Relaxed crystal structures

Nb13V26C26O (R3), no spin, relaxed in r2SCAN:
{"group": "R3", "cell": {"a": 10.93, "c": 21.221}, "sites": [["Nb", "3a", 0, 0, 0], ["Nb", "9b", 0.0772, 0.3079, 0.0014], ["Nb", "9b", 0.1525, 0.6147, 0.0022], ["Nb", "9b", 0.3086, 0.2319, 0.0011], ["Nb", "9b", 0.5383, 0.1543, 0.0014], ["V", "3a", 0, 0, 0.2301], ["V", "9b", 0.077, 0.3101, 0.2216], ["V", "9b", 0.154, 0.6157, 0.2212], ["V", "9b", 0.3102, 0.2327, 0.2214], ["V", "9b", 0.5381, 0.1535, 0.221], ["V", "3a", 0, 0, 0.7817], ["V", "9b", 0.0771, 0.307, 0.7811], ["V", "9b", 0.148, 0.6133, 0.7804], ["V", "9b", 0.3077, 0.23, 0.7815], ["V", "9b", 0.5384, 0.154, 0.7816], ["C", "3a", 0, 0, 0.4013], ["C", "9b", 0.0767, 0.3081, 0.4007], ["C", "9b", 0.1542, 0.6161, 0.4006], ["C", "9b", 0.3039, 0.2298, 0.3995], ["C", "9b", 0.5363, 0.15, 0.3987], ["C", "3a", 0, 0, 0.602], ["C", "9b", 0.0774, 0.3076, 0.6021], ["C", "9b", 0.154, 0.6157, 0.6021], ["C", "9b", 0.3075, 0.2299, 0.6019], ["C", "9b", 0.5373, 0.151, 0.6028], ["O", "3a", 0, 0, 0.1476]]}

Nb13V26C26O (R-3), no spin, relaxed in r2SCAN:
{"group": "R-3", "cell": {"a": 10.879, "c": 21.272}, "sites": [["Nb", "3a", 0, 0, 0], ["Nb", "18f", 0.0774, 0.3078, -0.0003], ["Nb", "18f", 0.1527, 0.6151, -0.0017], ["V", "6c", 0, 0, 0.2189], ["V", "18f", 0.077, 0.3082, 0.2194], ["V", "18f", 0.1582, 0.6161, 0.2209], ["V", "18f", 0.3087, 0.232, 0.2193], ["V", "18f", 0.5382, 0.1534, 0.2199], ["C", "6c", 0, 0, 0.3902], ["C", "18f", 0.0758, 0.3062, 0.3998], ["C", "18f", 0.1534, 0.6152, 0.4001], ["C", "18f", 0.3076, 0.2308, 0.3992], ["C", "18f", 0.5382, 0.1539, 0.3993], ["O", "3b", 0, 0, 0.5]]}
